Relaxed structures: amorphous SiO2/HfO2 with an oxide layer of 75% Ga and 25% Zr

Each slab has the added oxide between SiO2 below and HfO2 above. Learned potentials melted, quenched and relaxed it. DFT then relaxed only its middle, for up to 12 steps.

A slab (Ga6Hf24O109Si24Zr2), relaxed in r2SCAN:
165
Lattice="10.5 0 0 0 10.5 0 0 0 29" pbc="T T F"
O 7.251 0.693 5.406
O 0.292 7.362 5.436
O 4.544 0.043 5.489
O 9.718 9.804 5.521
O 3.735 7.748 5.631
O 1.915 9.595 5.561
O 5.562 2.706 5.879
O 0.119 4.393 5.854
Si 5.759 1.071 6.043
Si 0.486 8.895 6.006
Si 3.477 9.357 6.011
Si 8.717 0.44 6.138
O 9.642 1.796 6.136
O 4.323 5.068 6.136
Si 0.344 5.976 6.333
Si 3.5 6.407 6.593
Si 10.071 3.192 6.848
Si 5.507 4.121 6.751
O 1.92 6.02 6.811
O 6.832 5.11 6.883
O 9.479 6.137 7.262
O 5.866 0.78 7.639
O 8.721 3.647 7.613
O 0.529 8.757 7.64
O 3.595 9.379 7.64
O 8.28 10.356 7.609
Si 8.234 5.179 7.75
O 4.152 6.838 8.02
O 6.113 8.684 8.025
O 0.654 3.058 8.065
O 5.189 3.599 8.259
Si 6.819 10.139 8.292
Si 4.563 8.34 8.444
O 0.574 0.648 8.636
Si 0.458 9.596 9.012
O 8.137 5.386 9.326
Si 0.521 2.067 9.377
Si 4.728 3.726 9.798
O 3.218 4.408 9.841
O 6.773 0.166 9.858
O 1.66 9.027 9.927
O 9.595 9.467 9.883
O 4.517 8.374 10.031
O 9.779 2.006 10.403
O 5.013 2.201 10.383
O 1.688 2.56 10.392
O 0.195 4.774 10.431
Si 9.177 5.552 10.572
O 9.586 7.074 10.585
Si 1.775 4.176 10.651
O 5.756 4.552 10.717
Si 6.322 1.354 10.896
Si 9.356 8.544 11.207
O 7.625 2.132 11.497
Si 1.738 8.867 11.539
Si 4.421 7.843 11.552
O 8.074 5.334 11.787
O 7.887 8.71 11.847
Si 9.172 1.749 11.889
O 5.508 6.708 11.921
O 2.811 7.654 11.853
Si 6.419 5.319 11.975
O 0.257 8.582 12.136
O 2.288 10.298 12.104
O 2.178 4.58 12.152
O 5.787 0.734 12.3
O 9.48 0.238 12.425
O 4.79 9.152 12.411
Ga 6.702 9.634 12.947
Zr 3.859 0.35 13.117
O 9.814 2.672 13.085
O 6.202 4.668 13.444
Ga 2.304 3.629 13.595
O 3.652 2.481 13.911
Si 9.26 9.968 13.938
O 7.786 0.058 14.242
O 9.05 8.349 14.308
O 6.025 8.477 14.326
Si 10.045 3.209 14.64
O 3.154 9.733 14.678
O 0.151 10.258 14.729
O 1.062 3.801 14.784
O 5.176 0.627 14.886
O 9.024 4.404 14.896
Ga 7.254 4.572 14.945
Ga 7.539 7.809 15.105
Ga 4.902 2.373 15.303
O 10.015 2.1 15.837
O 6.55 3.034 15.828
Zr 1.49 9.301 15.775
O 7.072 6.184 15.866
Hf 5.027 9.391 15.855
O 0.66 7.597 16.266
O 3.485 8.342 16.733
O 6.74 8.531 16.73
O 4.513 2.506 17.133
O 1.287 10.47 17.463
O 5.38 0.12 17.566
Hf 6.754 1.931 17.649
O 8.377 0.492 17.734
Hf 10.144 1.761 17.756
O 8.481 2.959 17.803
O 1.63 5.541 17.846
O 8.631 5.62 17.825
Hf 10.368 6.764 17.877
Hf 7.02 6.949 17.932
O 1.54 2.604 18
O 4.998 6.171 17.974
Hf 3.058 7.048 18.196
Ga 3.236 2.038 18.323
O 8.921 8.107 18.374
O 1.191 7.947 18.897
O 6.435 3.322 19.084
Hf 8.515 4.32 19.331
Hf 1.645 9.794 19.331
Hf 8.355 9.784 19.295
Hf 1.453 4.244 19.385
Hf 5.009 4.713 19.41
O 6.601 8.517 19.357
O 3.496 8.644 19.404
Hf 5.125 9.823 19.376
O 10.21 3.147 19.507
O 3.417 3.441 19.522
O 3.284 0.671 19.644
O 10.275 0.243 19.695
O 6.754 0.636 19.817
O 10.298 5.687 19.799
O 6.856 5.776 19.814
O 3.264 5.891 19.901
O 1.539 4.666 21.476
O 5.038 4.664 21.474
O 8.536 4.667 21.477
O 1.54 9.917 21.473
O 5.037 9.913 21.474
O 8.536 9.916 21.471
O 1.539 1.943 21.669
O 5.038 1.94 21.669
O 8.537 1.942 21.668
O 1.537 7.192 21.667
O 5.038 7.189 21.669
O 8.537 7.191 21.668
Hf 3.287 0.826 21.96
Hf 6.787 0.826 21.959
Hf 10.288 0.829 21.956
Hf 3.286 6.075 21.957
Hf 6.787 6.075 21.959
Hf 10.287 6.077 21.96
Hf 1.539 3.412 23.06
Hf 5.038 3.411 23.058
Hf 8.538 3.411 23.059
Hf 1.539 8.662 23.056
Hf 5.038 8.659 23.058
Hf 8.538 8.662 23.055
O 3.288 4.703 23.43
O 6.785 4.702 23.432
O 10.287 4.705 23.432
O 3.287 9.952 23.431
O 6.788 9.953 23.43
O 10.287 9.955 23.425
O 3.288 2.262 23.486
O 6.788 2.262 23.485
O 10.288 2.263 23.484
O 3.287 7.511 23.482
O 6.788 7.512 23.484
O 10.288 7.514 23.483

A slab (Ga6Hf24O109Si24Zr2), relaxed in r2SCAN:
165
Lattice="10.5 0 0 0 10.5 0 0 0 29" pbc="T T F"
O 6.674 5.241 5.354
O 9.338 4.465 5.495
O 5.724 2.921 5.599
O 8.583 6.984 5.584
O 5.652 0.36 5.728
O 3.814 4.537 5.809
O 0.122 8.522 5.826
O 7.84 9.416 5.822
O 0.932 2.723 5.871
Si 8.158 5.497 5.984
O 5.369 8.294 5.974
O 1.144 0.239 6.069
Si 5.435 4.437 6.053
O 3.397 1.702 6.162
O 3.029 6.829 6.191
Si 9.041 8.372 6.24
Si 5.002 1.686 6.345
Si 0.051 3.935 6.449
Si 6.322 9.556 6.388
Si 1.845 1.586 6.571
O 1.177 5.092 6.671
O 2.973 9.179 6.716
Si 1.333 9.261 6.673
Si 2.759 5.348 6.772
Si 4.019 7.942 6.806
O 5.596 4.886 7.615
O 8.157 5.403 7.612
O 9.838 3.473 7.843
O 5.412 1.902 7.89
O 8.956 8.503 7.862
O 6.14 9.698 8.006
O 1.737 1.59 8.191
O 4.577 7.365 8.243
O 0.969 8.95 8.229
O 3.217 5.222 8.355
Si 8.679 4.283 8.662
Si 4.744 5.787 8.668
O 9.903 0.354 8.924
Si 9.995 9.21 8.874
O 7.448 3.324 9.12
Si 6.164 2.357 9.259
Si 0.777 1.11 9.418
Si 5.746 10.102 9.516
O 4.204 0.074 9.755
O 6.632 0.919 9.918
O 9.422 4.641 10.089
O 5.167 3.235 10.198
O 5.037 6.155 10.226
O 0.233 2.335 10.259
O 9.746 8.568 10.289
O 1.659 0.115 10.381
O 5.93 8.756 10.436
O 3.315 8.391 10.731
Si 4.769 7.676 10.842
Si 3.098 10.033 10.832
Si 10.15 3.556 11.113
Si 5.247 3.58 11.812
O 0.996 4.141 11.813
O 9.095 2.993 12.222
O 3.724 3.997 12.2
Zr 9.67 8.008 12.15
O 6.287 4.703 12.28
O 0.842 7.131 12.436
O 4.981 7.355 12.444
O 3.417 10.449 12.364
O 5.935 2.242 12.457
O 8.141 6.88 12.506
Ga 7.673 2.149 12.82
Si 2.237 3.682 12.78
O 2.213 2.117 13.117
Ga 6.614 6.248 13.075
O 9.604 9.724 13.181
Si 3.095 0.846 13.714
Ga 1.419 6.421 13.947
O 7.597 0.707 13.966
Si 4.446 7.58 14.022
O 1.939 4.562 14.11
O 3.037 7.044 14.433
Si 8.645 9.97 14.44
O 4.402 1.33 14.52
O 4.742 9.029 14.627
O 1.972 0.181 14.68
O 5.739 6.705 14.664
O 7.775 8.667 14.782
Ga 6.055 1.208 15.224
O 0.15 6.139 15.21
O 7.038 2.647 15.745
O 9.967 2.82 15.705
O 9.481 10.37 15.786
Hf 0.752 1.142 15.881
Zr 0.75 4.415 15.951
Hf 6.169 8.516 15.967
O 2.062 2.716 16.274
O 6.429 10.422 16.512
Hf 8.307 3.058 17.162
O 1.86 5.162 17.481
O 4.968 7.717 17.501
O 1.342 0.431 17.586
O 9.838 4.669 17.624
O 7.322 4.863 17.604
O 7.481 8.073 17.566
Ga 3.213 2.923 17.767
O 4.333 4.495 17.837
O 4.055 1.197 17.941
O 9.327 1.326 17.9
O 9.936 8.141 17.874
Hf 8.717 9.841 17.897
O 2.469 8.366 17.989
Hf 3.307 6.478 18.134
Hf 8.607 6.401 18.163
Ga 3.019 10.141 18.428
O 6.942 2.612 18.679
O 1.83 2.891 19.044
Hf 5.898 4.535 19.142
O 7.077 10.017 19.145
Hf 6.01 8.138 19.237
Hf 5.684 1.139 19.257
Hf 0.457 1.264 19.307
Hf 0.699 4.657 19.277
Hf 0.864 8.278 19.333
O 7.132 6.436 19.531
O 1.884 6.444 19.597
O 4.568 9.776 19.634
O 9.842 6.318 19.736
O 4.61 6.407 19.695
O 9.787 9.935 19.669
O 4.721 2.906 19.818
O 9.921 3.024 19.802
O 1.798 10.084 19.829
O 0.5 1.165 21.39
O 5.749 1.157 21.385
O 0.494 4.674 21.386
O 5.743 4.66 21.38
O 0.502 8.179 21.397
O 5.75 8.155 21.388
O 3.219 1.163 21.582
O 8.469 1.164 21.585
O 3.213 4.663 21.573
O 8.466 4.669 21.58
O 3.22 8.166 21.585
O 8.472 8.168 21.592
Hf 4.33 2.914 21.862
Hf 9.579 2.918 21.866
Hf 4.333 6.412 21.863
Hf 9.584 6.418 21.876
Hf 4.335 9.914 21.868
Hf 9.588 9.918 21.88
Hf 1.746 1.167 22.974
Hf 6.995 1.161 22.973
Hf 1.746 4.667 22.97
Hf 6.991 4.662 22.968
Hf 1.751 8.168 22.98
Hf 6.997 8.161 22.976
O 0.445 2.926 23.34
O 5.694 2.913 23.339
O 0.453 6.422 23.35
O 5.698 6.406 23.342
O 5.7 9.91 23.346
O 2.889 2.917 23.392
O 8.136 2.915 23.391
O 2.896 6.413 23.391
O 8.141 6.411 23.401
O 0.451 9.926 23.361
O 2.895 9.918 23.397
O 8.141 9.915 23.403

A slab (Ga6Hf24O109Si24Zr2), relaxed in r2SCAN:
165
Lattice="10.5 0 0 0 10.5 0 0 0 29" pbc="T T F"
O 9.456 5.36 5.44
O 4.896 7.964 5.436
O 6.75 5.894 5.462
O 4.37 0.25 5.736
O 0.571 7.324 5.736
O 1.628 4.806 5.822
O 2.514 9.02 5.838
O 4.18 5.397 5.894
Si 5.356 6.507 6.055
O 6.089 2.103 6.203
O 3.513 2.834 6.181
Si 0.357 5.767 6.175
Si 4.083 9.208 6.16
O 0.042 10.028 6.19
Si 8.049 5.33 6.267
Si 1.043 8.726 6.397
Si 3.06 4.377 6.495
Si 4.574 1.642 6.554
O 7.927 3.803 6.775
O 8.487 1.21 6.972
Si 7.349 2.369 7.184
Si 9.803 0.37 7.394
O 8.207 6.273 7.587
O 5.62 6.753 7.638
O 4.476 9.098 7.741
O 0.142 5.611 7.796
O 1.114 8.47 7.989
O 0.369 1.413 8.099
O 2.906 4.525 8.118
O 4.504 1.344 8.159
O 9.441 9.755 8.523
Si 4.758 7.742 8.575
O 6.78 2.412 8.72
Si 9.351 6.058 8.701
O 3.315 7.041 8.741
Si 0.017 8.71 9.147
Si 3.115 5.539 9.301
Si 5.562 1.578 9.372
O 9.577 7.457 9.432
O 8.962 4.916 9.742
Si 0.687 1.087 9.807
O 6.109 0.204 10.009
O 5.431 8.138 9.97
O 4.438 5.101 10.102
O 1.815 5.452 10.223
O 0.394 9.965 10.273
O 2.227 1.107 10.369
O 4.983 2.531 10.559
O 10.378 2.037 10.864
Si 5.564 9.462 10.919
Si 5.206 4.059 11.041
O 0.935 7.758 11.01
O 6.709 4.549 11.052
Si 8.233 5.05 11.185
O 4.086 9.973 11.397
Si 1.688 6.421 11.505
O 8.383 6.541 11.698
Si 2.884 0.48 11.754
O 8.926 3.925 12.091
O 3.131 6.764 12.125
Ga 0.303 9.03 12.143
O 6.473 9.057 12.151
Si 9.801 2.625 12.296
O 0.828 5.517 12.52
O 4.615 4.223 12.574
O 1.839 10.005 12.648
O 9.05 9.357 12.679
O 3.262 1.635 12.773
Ga 7.653 7.785 12.774
O 8.871 1.479 12.956
O 0.427 3.12 13.416
Zr 4.43 6.186 13.545
O 6.298 6.708 13.586
Si 8.776 0.087 13.782
Ga 3.839 2.975 13.752
Si 0.957 4.622 13.839
O 0.7 8.01 13.805
Ga 2.214 9.041 14.333
O 2.517 4.411 14.36
O 8.626 7.224 14.442
O 7.391 10.412 14.608
O 3.396 7.654 14.7
O 10.011 0.009 14.794
Si 10.206 7.167 14.843
O 8.221 4.506 14.994
O 0.252 5.589 14.973
O 5.006 5.428 15.339
O 2.244 0.008 15.417
O 4.539 2.878 15.375
Hf 7.09 6.022 15.57
Ga 0.663 0.899 15.808
O 6.27 7.924 16.127
O 10.411 7.938 16.221
O 4.454 9.55 16.216
O 0.058 2.558 16.315
Ga 4.406 7.696 16.31
Hf 6.472 9.968 16.307
Hf 3.491 4.237 16.465
Hf 8.851 3.546 16.578
O 2.534 2.399 16.852
Hf 3.406 0.512 17.196
O 5.388 1.024 17.303
O 7.032 4.484 17.261
O 8.269 6.62 17.344
O 7.954 1.922 17.391
O 3.973 6.313 17.402
O 0.909 0.506 17.628
O 7.937 9.638 17.655
O 1.779 4.601 17.952
Hf 9.473 8.14 17.953
Hf 6.175 2.754 18.185
O 4.441 3.84 18.162
Hf 1.045 2.648 18.308
O 9.611 4.234 18.328
O 1.05 7.99 18.45
O 3.129 9.684 18.598
Hf 8.42 0.601 19.105
Hf 8.007 5.425 19.068
Hf 1.23 6.14 19.097
Hf 4.82 5.621 19.196
Zr 1.347 10.012 19.335
O 2.394 1.659 19.432
O 9.764 9.565 19.417
O 6.41 6.783 19.498
O 6.675 1.502 19.643
O 9.986 1.766 19.553
O 6.456 4.202 19.649
O 9.71 6.699 19.557
O 3.023 6.584 19.731
O 1.167 0.37 21.258
O 4.677 0.37 21.259
O 8.168 0.368 21.262
O 1.167 5.62 21.258
O 4.674 5.621 21.26
O 8.168 5.617 21.262
O 1.167 2.893 21.451
O 4.669 2.895 21.453
O 8.166 2.893 21.459
O 1.169 8.145 21.45
O 4.671 8.145 21.454
O 8.169 8.143 21.456
Hf 2.919 1.781 21.742
Hf 6.418 1.777 21.747
Hf 9.917 1.778 21.745
Hf 2.92 7.031 21.742
Hf 6.42 7.028 21.746
Hf 9.918 7.029 21.744
Hf 1.168 4.364 22.84
Hf 4.669 4.364 22.843
Hf 8.168 4.364 22.845
Hf 1.171 9.614 22.841
Hf 4.673 9.614 22.843
Hf 8.171 9.613 22.845
O 2.92 0.407 23.211
O 6.419 0.404 23.221
O 9.919 0.406 23.218
O 2.918 5.657 23.212
O 6.418 5.654 23.219
O 9.917 5.656 23.216
O 2.917 3.217 23.266
O 6.416 3.214 23.273
O 9.919 3.216 23.27
O 2.92 8.467 23.267
O 6.42 8.463 23.272
O 9.922 8.466 23.268

A slab (Ga6Hf24O109Si24Zr2), relaxed in r2SCAN:
165
Lattice="10.5 0 0 0 10.5 0 0 0 29" pbc="T T F"
O 3.771 7.743 5.404
O 9.585 5.311 5.507
O 9.465 2.635 5.63
O 9.933 0.17 5.682
O 1.26 6.575 5.681
O 5.697 9.625 5.684
O 1.648 9.165 5.782
O 7.476 1.032 6.045
Si 2.315 7.725 6.1
O 9.752 8.157 6.06
Si 10.224 6.617 6.245
O 6.062 6.858 6.175
Si 5.131 8.196 6.191
Si 9.016 1.282 6.398
O 4.958 1.707 6.381
Si 9.757 3.975 6.435
Si 0.182 9.459 6.398
Si 6.038 0.501 6.507
O 5.662 4.224 6.749
O 0.708 3.971 7.153
Si 4.71 3.021 7.319
O 3.136 3.356 7.347
Si 5.891 5.716 7.349
O 8.655 4.036 7.624
O 2.402 7.455 7.71
O 9.818 6.382 7.817
O 4.741 8.423 7.762
O 9.345 1.273 8.019
O 0.458 9.829 7.974
O 6.136 0.165 8.067
Si 1.774 3.389 8.218
O 4.539 5.926 8.241
O 7.151 5.95 8.338
Si 8.667 5.42 8.458
Si 3.788 7.325 8.517
O 1.317 1.88 8.649
Si 0.189 0.711 8.807
O 5.104 2.772 8.863
O 1.746 4.295 9.562
Si 6.247 10.405 9.667
O 9.082 5.08 9.939
O 3.71 7.626 10.095
O 7.324 9.297 10.211
O 4.79 10.019 10.228
O 6.687 1.333 10.334
Si 5.742 2.639 10.314
O 0.068 0.467 10.398
O 2.231 9.657 10.647
O 6.522 4.004 10.742
Si 3.708 9.034 10.928
Si 1.23 4.348 11.116
O 8.905 7.382 11.117
Si 9.435 5.886 11.266
Si 1.296 0.181 11.433
O 4.579 2.4 11.418
O 0.089 3.31 11.541
O 0.532 5.799 11.502
Si 7.795 8.489 11.542
O 2.182 1.436 11.942
O 2.574 4.068 11.993
Si 3.22 2.622 12.273
Si 6.933 4.401 12.255
O 6.565 7.761 12.28
O 8.511 4.992 12.36
O 3.903 8.971 12.502
O 8.501 9.357 12.684
O 0.596 10.036 12.778
O 9.133 1.317 12.854
O 5.905 5.398 12.966
O 7.084 3.034 13.095
Zr 9.57 3.129 13.3
Si 9.541 10.368 13.326
Si 6.334 6.846 13.631
O 3.842 2.572 13.786
O 5.837 0.277 13.918
Ga 5.724 2.044 13.859
Hf 4.567 9.359 14.347
O 0.699 3.123 14.371
O 7.671 6.631 14.481
O 5.189 7.48 14.534
O 1.27 7.666 14.589
Ga 1.137 9.438 14.823
O 9.826 10.238 14.906
O 2.846 10.162 14.972
O 8.816 3.039 15.328
O 5.688 2.822 15.555
Zr 3.486 3.177 15.847
O 9.859 5.45 15.946
Ga 0.5 6.951 16.021
Ga 8.389 6.65 16.125
O 2.147 4.606 16.195
Ga 7.349 2.75 16.325
Hf 0.136 3.499 16.275
O 9.513 8.064 16.524
O 4.814 9.589 16.532
O 2.355 1.88 16.648
O 1.071 9.735 16.711
Hf 2.956 10.367 17.139
Hf 9.645 10.174 17.237
O 10.329 1.713 17.402
O 7.486 1.268 17.459
O 4.265 3.927 17.631
O 7.253 6.573 17.565
O 1.231 6.819 17.687
O 7.51 3.888 17.778
O 4.415 1.125 17.936
Hf 6.024 10.309 18.026
O 4.228 6.419 18.143
O 7.859 9.356 18.068
O 0.544 4.094 18.217
Hf 2.464 5.25 18.207
Hf 5.884 5.199 18.306
O 2.757 9.032 18.743
O 10.36 9.652 18.98
Hf 0.764 2.387 19.246
Hf 7.554 2.466 19.309
Hf 7.652 7.731 19.26
Hf 0.806 7.967 19.311
O 5.684 8.796 19.271
Hf 4.125 2.545 19.351
Ga 4.049 7.851 19.408
O 2.556 3.772 19.575
O 2.404 1.267 19.725
O 5.862 3.684 19.669
O 9.484 6.964 19.708
O 6.118 1.114 19.763
O 9.392 1.759 19.828
O 6.227 6.36 19.865
O 2.409 6.621 19.874
O 0.71 2.509 21.441
O 4.216 2.508 21.434
O 7.714 2.509 21.437
O 0.715 7.76 21.451
O 4.217 7.761 21.451
O 7.719 7.763 21.452
O 0.717 5.234 21.638
O 4.216 5.234 21.634
O 7.715 5.237 21.639
O 0.715 10.482 21.638
O 4.215 10.481 21.637
O 7.715 10.482 21.645
Hf 2.465 1.098 21.921
Hf 5.965 1.097 21.922
Hf 9.464 1.1 21.926
Hf 2.466 6.351 21.931
Hf 5.966 6.352 21.931
Hf 9.466 6.352 21.933
Hf 0.715 3.763 23.025
Hf 4.215 3.761 23.019
Hf 7.713 3.761 23.023
Hf 0.715 9.016 23.033
Hf 4.214 9.015 23.034
Hf 7.715 9.014 23.037
O 2.466 2.47 23.39
O 5.964 2.467 23.392
O 9.461 2.469 23.398
O 2.465 7.722 23.405
O 5.966 7.719 23.407
O 9.468 7.721 23.408
O 2.467 4.91 23.452
O 5.963 4.908 23.452
O 9.465 4.91 23.453
O 2.465 10.165 23.455
O 5.962 10.163 23.458
O 9.466 10.165 23.459

A slab (Ga6Hf24O109Si24Zr2), relaxed in r2SCAN:
165
Lattice="10.5 0 0 0 10.5 0 0 0 29" pbc="T T F"
O 0.125 0.099 5.328
O 0.422 7.996 5.385
O 2.744 9.601 5.535
O 8.546 9.056 5.631
O 8.246 1.367 5.752
Si 1.164 9.407 5.793
O 7.656 3.997 5.936
O 8.871 6.288 5.895
Si 9.131 0.048 6.034
Si 9.46 7.758 6.115
O 4.395 0.877 6.484
O 6.388 6.367 6.471
O 4.925 8.612 6.549
Si 7.792 2.586 6.742
Si 7.702 5.45 6.671
Si 3.871 9.848 6.719
O 3.899 6.18 7.192
Si 5.206 7.167 7.232
O 3.931 3.467 7.296
O 6.352 2.299 7.395
O 1.158 9.436 7.405
Si 4.771 2.083 7.527
O 9.299 10.493 7.664
O 9.624 7.905 7.751
O 8.867 2.793 7.953
Si 3.706 4.853 8.127
Si 10.282 9.322 8.211
O 7.91 5.144 8.276
O 3.472 9.816 8.307
O 2.251 5.004 8.826
O 5.641 7.363 8.797
O 4.45 1.598 9.041
Si 8.786 3.986 9.064
O 4.834 4.947 9.286
O 10.292 4.457 9.358
Si 3.602 0.323 9.591
O 10.329 9.193 9.863
Si 1.274 4.585 9.976
Si 5.213 6.376 9.973
O 2.114 0.723 10.242
O 8.129 3.487 10.454
O 1.807 3.232 10.672
O 4.551 10.217 10.746
O 4.011 7.112 10.831
O 1.337 5.741 11.07
Si 1.27 1.807 11.161
O 10.129 1.955 11.187
O 6.076 6.076 11.335
Si 9.997 8.754 11.423
Si 9.072 3.099 11.726
O 9.878 7.152 11.791
O 8.508 9.281 11.84
O 9.816 4.468 12.19
Si 0.209 5.837 12.21
Si 4.671 6.428 12.186
O 3.848 5.079 12.449
Si 4.731 10.273 12.351
O 0.564 9.335 12.471
O 1.611 1.489 12.726
O 4.554 1.346 12.821
O 6.173 9.739 12.844
O 8.157 2.576 12.973
O 3.529 9.45 13.005
Si 7.576 8.992 13.132
Ga 1.927 10.174 13.225
O 7.378 7.365 13.371
O 4.755 7.275 13.517
O 0.988 5.811 13.639
O 5.768 3.443 13.807
Ga 2.698 5.238 13.773
Si 4.54 2.419 14.01
O 3.123 3.298 14.168
Si 7.326 3.256 14.19
O 7.947 4.783 14.331
O 8.248 9.449 14.547
Ga 1.555 2.168 14.629
Si 7.614 6.369 14.597
O 2.229 0.412 14.919
O 10.49 3.045 14.939
O 9.104 6.693 15.218
Ga 4.675 7.322 15.302
O 3.434 5.825 15.42
O 4.765 1.666 15.466
O 7.418 2.656 15.687
O 6.375 6.428 15.697
Zr 9.778 4.591 15.947
Zr 9.302 8.585 16.014
O 4.642 8.997 16.049
Ga 3.686 0.131 16.091
O 2.243 2.654 16.365
Ga 3.219 4.249 16.387
O 0.925 5.424 16.426
O 0.325 9.664 16.38
O 4.928 4.089 17.119
Hf 6.14 2.196 17.253
O 8.393 5.376 17.399
O 7.963 8.361 17.522
O 4.964 0.451 17.602
O 2.488 0.399 17.735
Hf 6.382 5.577 17.789
O 10.386 7.599 17.811
O 7.435 0.65 17.88
O 10.184 3.557 17.963
O 5.439 7.431 17.985
Hf 6.199 9.34 18.044
Hf 1.282 2.311 18.07
O 2.436 4.286 18.144
O 2.445 7.658 18.057
Hf 1.171 6.037 18.322
Hf 1.026 9.371 18.271
O 6.955 3.664 18.382
O 0.011 0.845 18.493
O 4.868 2.273 19.276
Hf 8.721 4.204 19.287
Hf 8.926 7.555 19.322
Hf 3.748 0.518 19.401
Hf 8.774 0.467 19.421
O 4.959 5.607 19.442
Hf 3.906 7.455 19.441
Hf 3.884 3.985 19.514
O 10.127 5.822 19.602
O 4.867 9.323 19.584
O 10.038 9.233 19.671
O 2.312 2.275 19.826
O 7.538 5.957 19.754
O 7.491 9.282 19.829
O 2.34 9.466 19.919
O 8.261 2.315 19.973
O 2.467 5.917 19.966
O 3.554 0.585 21.531
O 8.807 0.586 21.543
O 3.555 4.092 21.536
O 8.806 4.089 21.544
O 3.554 7.585 21.533
O 8.807 7.583 21.543
O 1.028 0.585 21.729
O 6.279 0.586 21.733
O 1.025 4.089 21.723
O 6.28 4.087 21.733
O 1.024 7.582 21.729
O 6.279 7.587 21.735
Hf 2.144 2.338 22.011
Hf 7.397 2.336 22.023
Hf 2.145 5.836 22.016
Hf 7.397 5.838 22.027
Hf 2.143 9.334 22.013
Hf 7.395 9.336 22.025
Hf 4.805 0.585 23.117
Hf 10.062 0.584 23.124
Hf 4.809 4.086 23.121
Hf 10.063 4.085 23.125
Hf 4.804 7.586 23.121
Hf 10.06 7.583 23.127
O 0.709 2.338 23.54
O 3.512 2.337 23.485
O 5.953 2.336 23.545
O 8.766 2.336 23.498
O 0.709 5.831 23.547
O 3.51 5.845 23.494
O 5.952 5.834 23.549
O 8.764 5.842 23.503
O 0.71 9.333 23.546
O 3.511 9.337 23.486
O 5.953 9.337 23.549
O 8.768 9.338 23.496
